Relaxed structures: amorphous SiO2/HfO2 with an oxide layer of 75% Be and 25% Na

Each slab has the added oxide between SiO2 below and HfO2 above. Learned potentials melted, quenched and relaxed it. DFT then relaxed only its middle, for up to 12 steps.

A slab (Be6Hf24Na2O103Si24), relaxed in r2SCAN:
159
Lattice="10.5 0 0 0 10.5 0 0 0 28" pbc="T T F"
O 4.816 9.271 5.388
O 5.303 1.534 5.515
O 2.946 6.941 5.611
O 7.318 10.379 5.6
O 1.127 8.597 5.702
O 5.71 4.229 5.816
Si 5.718 0.02 5.962
O 1.994 0.681 6.032
O 5.503 6.865 6.096
Si 4.252 7.87 6.104
O 0.053 6.23 6.179
O 7.854 5.862 6.314
Si 1.434 7.113 6.297
O 9.991 10.393 6.306
Si 5.011 2.874 6.397
O 3.381 3.003 6.363
O 0.699 2.908 6.472
Si 1.025 9.971 6.531
Si 8.499 0.38 6.612
O 8.59 2.023 6.589
Si 6.28 5.552 6.603
Si 2.096 2.129 6.788
Si 9.253 5.872 7.147
Si 9.8 2.844 7.319
O 5.594 0.103 7.585
O 3.852 8.416 7.571
O 9.397 4.352 7.685
O 5.571 2.79 7.941
O 1.685 7.072 7.917
O 1.512 9.627 8.061
O 8.112 10.235 8.055
O 6.005 5.307 8.204
O 2.183 1.842 8.392
O 9.069 6.907 8.41
Si 2.499 8.381 8.453
O 10.091 1.973 8.655
Si 6.66 10.375 8.767
Si 5.738 3.947 9.08
O 6.165 8.918 9.355
Si 1.016 2.014 9.493
O 4.297 3.862 9.865
Si 9.229 7.28 10.012
O 2.879 8.445 10.017
O 6.796 0.758 10.09
O 6.949 3.685 10.07
O 9.89 8.786 10.062
O 1.598 3.422 10.173
O 0.92 0.604 10.315
O 2.882 5.874 10.499
Si 2.944 4.245 10.663
O 7.716 7.358 10.731
Si 6.381 8.265 10.794
O 10.108 6.279 10.882
Si 10.347 10.043 10.976
Si 3.382 7.294 11.07
O 9.028 0.403 11.314
O 5.01 7.481 11.268
Na 2.81 0.292 11.564
Si 7.427 0.571 11.662
Si 6.91 3.524 11.69
O 6.635 9.503 11.932
O 6.696 1.974 12.131
O 8.406 3.936 12.129
O 0.73 9.439 12.228
O 3.035 3.995 12.292
O 5.757 4.449 12.288
Be 0.018 5.986 12.29
O 2.597 7.612 12.436
O 1.232 2.076 12.454
Be 1.568 3.506 13.022
Be 4.457 4.086 13.047
O 0.281 4.534 12.966
Si 1.275 8.236 13.2
O 0.106 7.127 13.389
O 7.954 0.373 13.524
Si 9.261 4.113 13.486
O 2.697 0.391 13.827
Si 1.394 1.358 13.896
Be 9.158 1.209 14.115
Na 6.476 5.757 14.16
Hf 6.813 9.418 14.224
O 8.708 5.355 14.327
O 0.036 0.689 14.417
O 8.975 2.788 14.415
O 4.637 4.015 14.52
O 7.957 7.879 14.6
O 1.903 8.634 14.648
O 1.712 2.797 14.714
Be 9.253 6.797 14.688
O 4.785 9.241 14.656
Be 3.209 9.796 14.73
O 6.911 9.801 16.139
O 6.482 2.431 16.241
O 9.861 7.033 16.154
O 6.709 4.967 16.337
Hf 8.213 3.372 16.39
Hf 4.984 3.689 16.351
O 2.966 4.843 16.436
O 3.029 10.069 16.366
O 10.266 4.28 16.498
Hf 1.585 3.378 16.649
O 10.182 9.558 16.578
Hf 1.471 8.587 16.72
Hf 4.992 9.02 16.757
Hf 8.39 8.47 16.896
O 3.519 7.624 17.06
O 8.979 1.833 17.245
O 3.613 2.395 17.175
O 6.32 7.608 17.218
O 1.218 1.723 17.749
Hf 10.122 5.772 17.882
Hf 10.048 0.471 18.034
Hf 3.01 5.947 18.044
O 1.23 7.037 17.951
Hf 3.034 0.727 18.059
Hf 6.791 5.887 18.096
O 8.354 4.473 18.35
O 8.518 7.005 18.3
O 4.892 4.925 18.351
O 4.696 10.005 18.434
O 1.409 4.572 18.504
O 8.506 9.709 18.504
O 1.472 9.777 18.463
O 3.13 0.527 20.14
O 6.626 0.523 20.141
O 10.131 0.522 20.146
O 3.132 5.777 20.147
O 6.628 5.773 20.15
O 10.127 5.773 20.15
O 6.626 3.249 20.341
O 10.131 3.246 20.341
O 3.125 3.25 20.342
O 3.126 8.501 20.345
O 6.629 8.496 20.34
O 10.127 8.497 20.337
Hf 1.378 4.361 20.634
Hf 4.877 4.363 20.635
Hf 8.38 4.363 20.632
Hf 1.377 9.613 20.627
Hf 4.879 9.611 20.628
Hf 8.377 9.612 20.627
Hf 3.127 1.774 21.727
Hf 6.626 1.776 21.725
Hf 10.128 1.776 21.728
Hf 3.127 7.027 21.731
Hf 6.629 7.025 21.732
Hf 10.128 7.029 21.729
O 1.385 0.481 22.1
O 4.879 0.481 22.099
O 8.371 0.484 22.097
O 1.384 5.733 22.104
O 4.878 5.73 22.109
O 8.38 5.733 22.105
O 1.376 2.921 22.16
O 4.873 2.921 22.155
O 8.379 2.923 22.152
O 1.373 8.174 22.154
O 4.879 8.171 22.153
O 8.379 8.174 22.153

A slab (Be6Hf24Na2O103Si24), relaxed in r2SCAN:
159
Lattice="10.5 0 0 0 10.5 0 0 0 28" pbc="T T F"
O 3.835 1.949 5.377
O 5.42 7.312 5.376
O 7.179 9.641 5.537
O 4.566 9.791 5.459
O 4.214 4.76 5.624
O 2.009 0.063 5.811
O 2.869 7.014 5.915
O 0.617 8.298 5.868
Si 5.799 8.831 5.942
O 9.753 10.49 5.869
Si 3.579 0.453 6.02
O 0.619 5.64 6.003
Si 4.319 6.324 6.12
O 7.817 1.751 6.226
Si 3.627 3.347 6.223
Si 8.202 0.136 6.349
O 2.006 3.444 6.401
Si 0.658 9.84 6.365
O 9.778 3.491 6.511
Si 1.352 7.005 6.464
Si 0.667 4.243 6.833
Si 8.435 2.931 7.211
O 5.976 8.555 7.535
O 3.978 0.544 7.598
O 4.425 3.103 7.619
O 7.401 4.099 7.734
O 4.625 6.351 7.722
O 8.092 10.269 7.944
O 0.725 9.852 7.974
O 1.272 7.04 8.097
O 0.771 4.534 8.432
Si 4.677 1.736 8.457
Si 5.634 7.336 8.548
O 8.822 2.155 8.578
O 9.334 6.037 8.711
O 6.238 1.427 8.781
Si 7.945 5.192 8.902
Si 7.788 0.97 8.992
Si 0.452 5.989 8.98
O 6.863 6.361 8.998
Si 0.831 9.638 9.583
O 4.845 8.051 9.817
O 3.928 1.963 9.888
O 2.345 9.118 9.879
O 0.537 0.677 10.059
O 8.088 4.393 10.313
O 8.16 0.337 10.391
O 1.075 6.217 10.442
O 10.37 8.512 10.378
Si 3.695 8.812 10.726
Si 0.475 1.695 11.343
O 10.354 3.249 11.257
O 4.079 10.297 11.308
Si 3.601 1.353 11.359
Si 0.158 7.194 11.38
Si 9.156 4.399 11.601
O 2.052 1.698 11.793
O 9.545 6.028 11.765
Na 6.149 4.06 11.94
Si 8.411 0.479 11.972
O 3.413 7.884 12.018
O 9.975 0.878 12.346
O 7.46 1.606 12.505
O 4.494 2.127 12.476
O 8.101 9.49 12.59
O 0.89 7.761 12.699
O 8.3 4.021 12.878
Si 2.421 7.5 13.262
Be 7.771 2.68 13.532
O 5.178 5.628 13.541
O 2.498 5.94 13.631
Be 3.75 5.112 13.795
Si 4.586 2.523 14.065
Si 7.459 9.416 14.065
O 6.089 10.192 14.175
O 6.116 2.932 14.337
O 3.542 3.698 14.39
O 2.764 8.376 14.593
O 7.282 7.926 14.759
O 8.419 2.361 14.978
O 4.095 1.28 15.078
Na 1.318 4.587 15.129
Hf 6.162 6.28 15.056
O 8.664 9.844 15.107
Be 5.055 10.489 15.187
Be 7.142 3.223 15.546
O 7.372 4.821 15.617
O 0.841 1.429 15.922
Hf 9.442 1.045 15.959
O 4.638 6.73 16.307
O 4.83 9.658 16.45
Hf 3.202 8.205 16.539
Hf 2.721 1.515 16.685
O 10.101 4.352 16.672
Hf 8.062 8.673 16.916
O 1.969 6.654 17.034
O 7.23 0.098 17.139
O 6.849 2.844 17.069
O 2.231 3.422 17.108
O 6.982 6.843 17.075
O 2.275 10.028 17.145
Hf 8.384 5.257 17.397
O 9.404 7.084 17.366
O 9.727 9.753 17.372
Be 7.612 1.576 17.804
O 9.227 1.885 17.831
Be 2.802 4.642 17.883
O 4.336 1.534 18.027
O 4.303 4.839 18.235
Hf 0.268 3.328 18.27
Hf 5.537 10.159 18.321
Hf 0.545 6.556 18.427
Hf 5.424 6.664 18.366
Hf 5.516 3.171 18.503
O 4.306 8.318 18.485
Hf 0.753 10.172 18.461
O 1.477 1.531 18.813
O 6.918 8.598 18.797
O 6.816 4.938 18.868
O 1.687 4.898 18.961
O 9.617 4.916 18.987
O 1.327 8.362 18.997
O 6.698 1.454 19.065
O 0.384 3.185 20.579
O 5.63 3.201 20.578
O 0.388 6.688 20.58
O 5.633 6.691 20.578
O 0.381 10.194 20.573
O 5.632 10.189 20.571
O 2.909 3.195 20.777
O 8.158 3.195 20.772
O 2.912 6.692 20.774
O 8.163 6.689 20.767
O 2.909 10.194 20.766
O 8.155 10.19 20.777
Hf 1.793 1.443 21.06
Hf 7.046 1.443 21.059
Hf 1.796 4.943 21.065
Hf 7.042 4.943 21.063
Hf 1.796 8.443 21.057
Hf 7.045 8.438 21.059
Hf 4.38 3.194 22.164
Hf 9.63 3.19 22.161
Hf 4.381 6.693 22.163
Hf 9.629 6.689 22.16
Hf 4.379 10.192 22.154
Hf 9.632 10.19 22.159
O 0.423 1.438 22.533
O 5.672 1.444 22.526
O 0.422 4.938 22.535
O 5.673 4.946 22.537
O 0.423 8.445 22.527
O 5.673 8.443 22.53
O 3.232 1.441 22.585
O 8.483 1.444 22.587
O 3.232 4.946 22.594
O 8.482 4.943 22.589
O 3.232 8.447 22.584
O 8.483 8.436 22.587

A slab (Be6Hf24Na2O103Si24), relaxed in r2SCAN:
159
Lattice="10.5 0 0 0 10.5 0 0 0 28" pbc="T T F"
O 3.696 0.195 5.413
O 1.957 2.213 5.451
O 0.95 10.071 5.5
O 6.264 9.827 5.613
O 7.103 7.134 5.787
O 8.821 9.131 5.796
Si 2.177 0.62 5.873
O 6.562 4.452 5.881
O 9.173 5.46 5.877
O 1.336 4.87 5.967
O 0.394 7.495 6.128
O 3.919 3.954 6.226
Si 7.304 8.705 6.241
Si 5.102 0.3 6.27
Si 2.313 3.588 6.317
Si 7.601 5.665 6.324
Si 10.387 9.056 6.284
O 5.554 1.892 6.389
Si 0.138 5.901 6.478
Si 5.445 3.518 6.684
O 2.238 0.575 7.482
O 10.259 9.547 7.827
O 4.855 10.169 7.754
O 2.057 3.175 7.865
O 7.612 5.646 7.946
O 6.982 8.707 7.855
O 0.058 5.784 8.092
O 5.776 3.847 8.273
Si 1.889 1.726 8.549
Si 5.565 8.991 8.619
O 4.657 7.613 8.659
O 0.335 1.472 8.945
Si 6.919 4.729 9.077
O 1.97 7.215 9.082
Si 10.296 10.442 9.155
Si 0.857 6.091 9.44
O 3.013 1.586 9.766
Si 3.433 7.494 9.765
O 8.807 10.333 9.824
O 7.781 3.68 9.95
O 5.76 9.731 10.042
O 1.575 4.783 10.099
O 6.26 5.769 10.098
O 0.827 9.87 10.276
O 5.824 1.965 10.623
O 4.016 3.729 10.636
O 10.256 6.523 10.567
O 3.675 6.194 10.697
Si 4.177 2.146 10.818
O 3.487 8.706 10.772
Si 2.941 4.819 10.991
Si 7.191 2.708 11.146
Si 8.481 0.105 11.406
O 8.475 1.73 11.46
Si 6.47 6.384 11.539
Si 5.727 9.45 11.649
O 6.129 7.896 11.681
Si 0.774 9.911 11.9
Si 9.666 6.057 11.983
O 8.029 6.2 11.954
O 7.098 10.202 12.107
Na 0.078 2.577 12.244
O 3.899 1.725 12.34
Be 3.326 8.636 12.299
O 9.673 9.925 12.271
O 7 3.515 12.518
O 9.586 4.505 12.52
O 2.459 4.615 12.518
O 1.586 8.633 12.465
O 1.356 0.742 12.616
O 5.589 5.658 12.671
O 4.576 9.653 12.809
Be 7.949 4.626 12.984
O 10.376 6.72 13.26
O 3.56 7.33 13.353
Si 4.767 6.381 13.861
Hf 2.879 1.021 13.957
Si 2.73 4.479 14.128
Hf 1.57 7.671 14.323
Na 5.638 3.012 14.383
O 7.959 5.248 14.438
O 2.838 2.958 14.545
O 4.17 5.074 14.61
O 2.582 9.507 14.57
Hf 10.038 5.005 14.682
O 1.598 5.486 14.734
O 10.43 3.142 14.786
O 5.755 7.233 14.83
Be 7.231 6.445 15.136
O 4.308 0.67 15.508
O 0.13 8 15.534
Hf 4.299 9.095 15.459
Be 0.261 1.964 15.704
O 1.611 1.183 15.807
O 3.037 7.451 16.035
O 7.937 7.36 16.113
O 9.989 5.535 16.609
O 9.653 1.525 16.686
O 5.886 9.186 16.94
O 6.792 2.191 17.021
O 6.328 5.445 16.977
Hf 9.717 7.589 17.23
O 3.27 9.609 17.311
Hf 2.934 1.028 17.352
Be 8.436 2.249 17.43
Hf 6.605 7.304 17.647
O 8.532 9.228 17.784
Hf 6.493 0.332 17.928
Hf 2.666 7.8 17.928
O 0.731 8.9 17.918
Hf 10.072 0.047 18.06
O 8.594 3.653 18.137
O 1.699 3.721 18.174
Hf 6.389 3.935 18.158
Hf 10.444 4.544 18.247
O 4.472 3.783 18.408
O 1.317 1.064 18.547
O 4.758 1.077 18.494
O 1.096 6.455 18.501
O 4.592 7.107 18.49
O 8.271 1.12 18.641
O 8.274 6.643 18.593
Be 3.045 4.078 18.854
O 2.986 5.165 20.161
O 6.487 5.164 20.157
O 9.983 5.163 20.16
O 2.978 10.414 20.161
O 6.483 10.414 20.161
O 9.981 10.413 20.162
O 2.987 2.441 20.361
O 6.488 2.442 20.358
O 9.986 2.442 20.359
O 2.986 7.693 20.355
O 6.484 7.692 20.352
O 9.986 7.691 20.355
Hf 1.235 1.33 20.647
Hf 4.738 1.331 20.645
Hf 8.236 1.329 20.647
Hf 1.236 6.58 20.642
Hf 4.735 6.58 20.641
Hf 8.235 6.58 20.64
Hf 2.987 3.916 21.747
Hf 6.488 3.919 21.745
Hf 9.986 3.916 21.747
Hf 2.984 9.167 21.745
Hf 6.484 9.164 21.744
Hf 9.984 9.166 21.745
O 1.236 5.211 22.116
O 4.738 5.212 22.114
O 8.235 5.215 22.118
O 1.233 10.461 22.119
O 4.732 10.462 22.117
O 8.234 10.462 22.122
O 1.235 2.769 22.175
O 4.739 2.772 22.172
O 8.237 2.773 22.172
O 1.234 8.02 22.167
O 4.735 8.02 22.168
O 8.233 8.021 22.164

A slab (Be6Hf24Na2O103Si24), relaxed in r2SCAN:
159
Lattice="10.5 0 0 0 10.5 0 0 0 28" pbc="T T F"
O 8.274 3.358 5.39
O 6.327 1.685 5.471
O 5.627 4.313 5.705
O 10.084 5.055 5.799
O 4.597 10.316 5.831
O 1.891 0.118 5.93
Si 6.782 3.162 5.962
O 0.167 2.249 6.105
Si 9.652 3.538 6.246
O 9.786 10.264 6.231
O 1.067 7.062 6.252
O 9.02 7.674 6.272
O 7.184 9.766 6.334
Si 5.993 0.391 6.399
O 3.303 5.57 6.547
O 3.271 8.268 6.471
Si 0.534 0.724 6.634
Si 10.114 6.482 6.61
Si 3.222 9.884 6.552
Si 8.67 9.215 6.762
Si 4.653 4.762 6.971
Si 2.508 6.942 6.964
O 6.888 3.154 7.59
O 4.352 3.371 7.808
O 9.363 3.619 7.829
O 5.704 0.952 7.923
O 5.41 5.811 7.937
O 3.261 10.345 8.104
O 9.987 6.098 8.202
O 0.81 0.624 8.263
Si 5.638 2.513 8.396
O 8.748 9.251 8.384
O 2.224 7.022 8.556
Si 9.175 4.836 8.868
O 6.569 7.898 8.881
O 7.698 5.417 9.132
Si 6.348 6.304 9.137
Si 2.168 0.381 9.153
Si 7.878 8.611 9.601
O 5.578 2.748 9.976
Si 2.225 7.754 9.994
O 1.922 9.395 9.982
O 2.27 1.617 10.149
Na 10.381 2.294 10.154
O 9.94 4.598 10.257
O 8.581 7.459 10.535
O 3.682 7.444 10.579
O 7.728 9.861 10.625
O 5.884 6.302 10.676
O 1.228 6.813 10.844
Be 0.049 5.856 10.96
Si 5.03 3.35 11.418
O 4.191 4.747 11.369
Si 4.47 6.357 11.474
Si 2.402 1.752 11.839
O 10.216 9.981 11.865
O 3.875 2.379 11.982
Si 8.608 9.925 12.023
O 1.058 2.692 12.189
O 6.467 3.384 12.24
Si 8.553 7.071 12.171
Be 1.201 9.741 12.329
O 10.052 6.463 12.369
O 2.237 0.341 12.485
Be 7.737 4.396 12.505
O 7.61 5.868 12.597
Be 1.113 6.879 12.575
O 8.912 3.279 12.734
O 7.952 0.723 12.783
O 8.29 8.525 12.86
Be 7.494 2.279 12.959
O 4.213 6.88 12.978
O 1.82 8.314 12.958
Si 10.385 2.783 13.361
O 1.767 5.823 13.517
Si 3.186 7.855 13.836
O 5.024 1.086 14.011
O 10.149 1.383 14.117
O 4.199 9.113 14.15
O 0.448 3.791 14.522
O 7.167 2.419 14.559
Si 1.837 4.765 14.692
Si 5.235 10.193 14.719
Be 5.669 2.131 14.838
O 3.205 3.942 14.833
Hf 8.43 0.804 14.928
O 6.813 9.799 14.897
O 2.722 7.488 15.333
O 5.338 2.335 16.338
O 1.491 5.107 16.3
O 4.882 10.276 16.349
O 8.854 2.13 16.448
O 8.635 7.371 16.38
Na 0.105 8.666 16.445
O 8.806 10.071 16.44
O 8.802 4.644 16.611
O 5.427 4.795 16.63
O 5.384 7.709 16.602
O 1.941 9.989 16.589
O 1.816 2.439 16.669
Hf 3.635 3.463 16.795
Hf 7.207 8.592 16.804
Hf 3.515 8.743 16.776
Hf 0.025 3.416 16.865
Hf 7.094 3.531 16.939
Hf 8.863 6.166 17.999
Hf 8.921 0.744 18.141
Hf 1.787 0.811 18.051
Hf 5.29 0.852 18.102
Hf 5.324 6.201 18.051
O 0.15 7.175 18.118
O 3.381 7.219 18.105
O 7.043 1.978 18.233
Hf 1.721 6.064 18.151
O 0.015 2.011 18.315
O 3.647 1.962 18.251
O 3.485 4.687 18.434
O 7.103 7.212 18.377
O 7.034 9.926 18.419
O 0.127 4.63 18.511
O 7.077 4.702 18.557
O 3.662 9.917 18.56
O 0.043 10.044 18.577
O 1.814 0.582 20.187
O 5.315 0.585 20.189
O 8.806 0.586 20.188
O 1.815 5.833 20.192
O 5.316 5.837 20.193
O 8.807 5.837 20.194
O 1.818 3.307 20.383
O 5.319 3.309 20.388
O 8.817 3.31 20.386
O 1.817 8.556 20.385
O 5.317 8.558 20.389
O 8.816 8.559 20.387
Hf 0.068 4.422 20.674
Hf 3.568 4.422 20.674
Hf 7.067 4.427 20.677
Hf 0.068 9.67 20.67
Hf 3.569 9.671 20.672
Hf 7.066 9.676 20.674
Hf 1.817 1.834 21.77
Hf 5.318 1.836 21.774
Hf 8.816 1.837 21.773
Hf 1.817 7.085 21.775
Hf 5.318 7.086 21.778
Hf 8.816 7.087 21.778
O 0.065 0.541 22.14
O 3.566 0.54 22.143
O 0.066 5.791 22.145
O 3.567 5.791 22.148
O 7.065 0.542 22.15
O 0.069 2.982 22.199
O 3.567 2.981 22.2
O 7.068 2.983 22.201
O 7.065 5.793 22.156
O 0.068 8.233 22.2
O 3.567 8.233 22.202
O 7.068 8.235 22.203

A slab (Be6Hf24Na2O103Si24), relaxed in r2SCAN:
159
Lattice="10.5 0 0 0 10.5 0 0 0 28" pbc="T T F"
O 10.432 10.447 5.17
O 2.629 0.649 5.271
O 0.204 5.222 5.268
O 7.85 9.579 5.293
O 0.784 2.546 5.448
O 2.8 4.302 5.387
O 5.471 4.987 5.499
O 8.093 5.905 5.459
O 9.876 7.841 5.621
O 6.049 7.687 5.652
O 5.212 10.276 5.667
Si 1.084 0.961 5.751
Si 1.238 4.073 5.849
Si 9.383 9.387 5.863
O 4.524 2.376 5.983
Si 6.55 6.152 5.966
Si 9.622 6.257 5.968
Si 4.026 0.804 6.139
Si 4.257 4.004 6.082
Si 6.425 9.243 6.051
O 1.032 0.646 7.339
O 1.184 4.244 7.461
O 9.28 9.691 7.468
O 4.113 4.438 7.64
O 6.723 6.075 7.56
O 9.85 6.064 7.587
O 3.598 0.367 7.672
O 6.734 9.429 7.653
Si 8.024 10.09 8.416
Si 2.177 0.593 8.461
O 7.815 1.216 8.507
Si 0.467 5.274 8.481
O 5.628 2.714 8.786
O 1.647 6.327 8.86
Si 4.683 3.969 9.097
Si 6.526 6.185 9.18
O 1.943 9.694 9.286
Si 6.644 1.768 9.561
O 2.569 1.536 9.723
O 5.25 5.334 9.655
O 7.779 5.339 9.683
O 10.243 4.606 9.756
O 8.334 9.544 9.905
O 6.211 7.55 10.054
O 5.378 0.864 10.174
Si 2.132 6.752 10.333
O 3.983 3.341 10.44
O 3.601 7.393 10.434
Si 4.008 1.719 10.564
O 7.354 2.613 10.695
Si 9.003 5.159 10.683
Si 1.405 9.435 10.776
O 1.09 7.869 10.902
O 0.126 10.412 10.988
O 1.988 5.383 11.168
Si 5.016 7.625 11.213
Si 9.057 9.989 11.312
O 9.276 6.519 11.414
O 8.312 0.76 11.883
O 8.716 4.088 11.893
O 4.886 9.13 11.896
O 3.807 1.206 12.102
Si 8.19 2.385 12.12
O 2.326 9.737 12.119
O 5.278 6.577 12.406
Be 8.643 7.448 12.363
O 9.142 8.86 12.419
Na 1.332 1.526 12.461
Si 3.857 10.137 12.632
Si 1.895 5.296 12.761
O 9.779 2.397 13.022
Be 9.612 4.01 13.194
O 0.369 4.965 13.256
O 7.16 2.571 13.364
O 2.962 4.266 13.401
Be 6.325 6.286 13.469
O 2.321 6.708 13.455
O 7.663 7.119 13.581
Na 0.761 8.53 13.59
O 4.041 10.192 14.257
O 5.934 5.11 14.468
Hf 3.768 5.707 14.615
O 0.465 0.358 14.67
O 8.94 4.096 14.729
Si 8.239 7.873 14.962
Hf 9.967 2.031 15.061
Hf 6.842 3.354 15.129
O 9.826 7.409 15.061
O 7.809 9.448 15.083
O 4.738 7.394 15.217
Hf 0.1 5.349 15.335
Be 4.075 1.085 15.415
Be 4.151 8.875 15.414
O 5.564 1.663 15.588
O 0.834 3.41 15.58
O 2.017 5.753 15.903
O 2.74 1.421 16.112
O 8.231 1.673 16.102
O 7.504 7.22 16.222
O 2.705 8.873 16.154
Hf 6.772 0.107 16.314
O 4.306 4.801 16.435
Hf 1.364 10.349 16.44
O 5.048 9.607 16.707
Be 1.694 2.586 16.777
Hf 5.876 6.206 16.79
O 7.073 4.449 16.857
O 0.326 1.594 17.066
O 9.84 5.68 17.134
O 10.092 9.57 17.373
Hf 2.814 5.287 17.709
O 4.154 6.892 17.922
Hf 10.122 7.637 17.982
O 2.064 3.46 18.089
Hf 3.663 8.823 18.083
O 7.436 0.114 18.232
Hf 9.236 1.184 18.221
Hf 8.403 4.933 18.343
O 1.487 6.9 18.276
O 2.108 10.141 18.368
O 6.822 6.374 18.496
O 8.725 2.969 18.613
O 9.048 6.768 19.309
O 5.125 8.918 19.611
O 0.017 1.25 19.891
O 0.219 4.875 19.989
O 5.297 5.188 20.007
O 2.634 8.525 20.04
O 0.18 8.552 19.965
O 5.446 1.56 20.097
O 2.712 5.064 20.099
O 2.651 1.407 20.185
Hf 1.811 3.271 20.327
Hf 1.605 6.726 20.345
Hf 6.638 10.22 20.333
O 7.906 4.764 20.389
Hf 1.523 10.222 20.41
Hf 6.847 6.59 20.516
O 7.882 8.616 20.56
O 7.957 1.132 20.985
Hf 6.759 3.069 21.475
Hf 4.121 8.498 21.454
Hf 9.485 4.95 21.573
Hf 4.241 5.199 21.608
Hf 9.543 8.291 21.611
Hf 4.173 1.312 21.707
Hf 9.718 1.612 21.706
O 3.397 3.276 21.777
O 0.482 3.275 21.852
O 0.291 6.702 21.915
O 2.978 6.816 21.944
O 5.47 7.028 21.89
O 5.416 10.035 21.903
O 8.351 6.642 22.034
O 2.867 10.159 22.016
O 10.39 10.187 22.059
O 8.569 3.222 22.415
O 5.929 4.555 22.395
O 5.699 2.002 22.715

A slab (Be6Hf24Na2O103Si24), relaxed in r2SCAN:
159
Lattice="10.5 0 0 0 10.5 0 0 0 28" pbc="T T F"
O 8.019 7.15 5.377
O 6.321 9.27 5.482
O 5.318 6.712 5.628
O 8.17 0.663 5.832
O 4.869 4.063 5.769
O 5.598 1.404 6.004
O 0.346 6.641 6.024
Si 6.573 7.713 5.955
O 3.066 2.214 6.182
Si 6.651 0.181 6.269
O 2.818 5.676 6.275
O 0.367 1.914 6.42
Si 4.449 5.534 6.369
Si 9.285 6.987 6.415
Si 4.62 2.615 6.502
O 8.524 3.012 6.601
Si 9.27 1.555 6.697
O 1.88 10.378 6.747
Si 1.857 1.486 6.979
Si 1.638 6.504 7.026
O 9.398 8.479 7.068
O 8.886 5.684 7.298
O 2.342 7.92 7.346
O 6.735 7.722 7.574
Si 8.494 4.187 7.714
O 6.513 10.289 7.867
O 9.37 0.597 8.02
O 4.791 5.529 7.964
Si 1.972 9.331 7.981
O 4.869 2.918 8.103
Si 9.541 9.507 8.324
O 7.057 4.287 8.414
O 1.124 5.967 8.492
O 2.27 1.735 8.567
O 9.59 3.572 8.742
Si 6.81 8.898 8.684
Si 5.484 4.293 8.759
O 0.569 9.319 8.817
O 3.149 9.835 8.972
O 8.319 9.142 9.315
Si 2.888 0.761 9.766
Si 0.507 5.997 9.983
O 9.584 6.83 9.974
O 5.999 8.649 10.02
Si 9.806 3.385 10.321
O 4.926 4.469 10.259
O 4.3 1.243 10.404
O 0.092 1.996 10.537
O 0.381 4.548 10.659
O 1.933 0.455 11.084
O 8.457 3.369 11.143
O 1.08 6.913 11.239
Na 8.739 0.077 11.252
O 4.462 7.112 11.287
O 6.789 1.256 11.409
Si 5.08 5.573 11.427
O 6.709 5.793 11.399
Si 9.998 7.55 11.436
Si 5.474 8.357 11.503
Si 5.249 0.884 11.675
O 10.151 9.057 11.743
Si 0.921 1.541 11.858
Be 7.528 2.527 11.951
O 4.937 9.779 12.05
Na 1.944 8.796 12.308
O 9.013 6.759 12.501
O 1.847 2.565 12.629
Si 7.473 6.404 12.69
O 6.562 7.901 12.723
O 4.485 5.052 12.794
O 10.201 1.135 12.88
O 4.85 1.699 13
O 7.602 2.824 13.52
Be 2.331 2.967 13.967
O 7.162 5.525 13.976
Be 6.803 4.048 14.09
Be 6.639 8.655 14.228
O 7.824 9.583 14.264
Hf 9.18 1.901 14.421
Si 4.873 2.135 14.542
O 2.279 4.406 14.596
O 3.332 7.225 14.632
Hf 3.989 5.416 14.69
O 5.45 3.66 14.769
O 3.284 2.139 14.938
O 0.074 3.037 15.199
O 5.905 7.973 15.39
O 9.911 8.192 15.396
Be 0.997 4.295 15.45
Si 8.845 9.406 15.509
O 9.668 0.313 15.588
O 5.653 1.2 15.588
O 3.611 10.07 15.9
Hf 3.766 8.244 16.318
O 8.303 2.141 16.419
O 0.876 5.351 16.566
O 4.772 5.815 16.6
O 1.333 0.394 16.844
O 7.931 9.13 16.848
Hf 3.144 1.27 16.901
O 8.434 6.307 16.982
Hf 10.427 7.162 17.002
Hf 10.305 1.762 17.209
Hf 6.734 7.619 17.167
Hf 6.497 1.838 17.302
O 1.974 8.049 17.267
O 1.722 2.78 17.446
O 4.54 2.774 17.546
O 5.112 8.595 17.939
O 6.819 3.61 18.185
O 9.858 3.455 18.251
Hf 4.932 4.663 18.262
Hf 1.259 4.482 18.386
Hf 8.397 4.851 18.392
O 10.181 8.498 18.368
Hf 1.221 9.646 18.423
O 3.316 0.21 18.701
O 6.198 0.53 18.71
O 10.275 0.677 18.835
O 3.078 5.347 18.782
O 6.545 6.043 18.782
O 10.233 5.874 18.855
Be 4.933 9.95 18.862
O 1.366 4.598 20.483
O 4.861 4.599 20.486
O 8.371 4.601 20.485
O 1.361 9.849 20.478
O 4.871 9.85 20.479
O 8.366 9.851 20.478
O 1.37 1.877 20.666
O 4.864 1.878 20.672
O 8.367 1.877 20.672
O 1.367 7.123 20.676
O 4.866 7.125 20.674
O 8.364 7.126 20.674
Hf 3.116 0.759 20.957
Hf 6.616 0.76 20.96
Hf 10.118 0.758 20.959
Hf 3.116 6.006 20.968
Hf 6.615 6.009 20.965
Hf 10.116 6.007 20.968
Hf 1.369 3.341 22.064
Hf 4.865 3.342 22.067
Hf 8.369 3.342 22.065
Hf 1.366 8.593 22.063
Hf 4.867 8.594 22.062
Hf 8.366 8.597 22.063
O 3.112 4.633 22.442
O 6.616 4.636 22.436
O 10.121 4.635 22.443
O 3.114 9.883 22.425
O 6.618 9.889 22.434
O 10.115 9.887 22.433
O 3.116 2.189 22.492
O 6.616 2.195 22.488
O 10.12 2.192 22.485
O 3.118 7.443 22.494
O 6.615 7.446 22.492
O 10.114 7.445 22.491
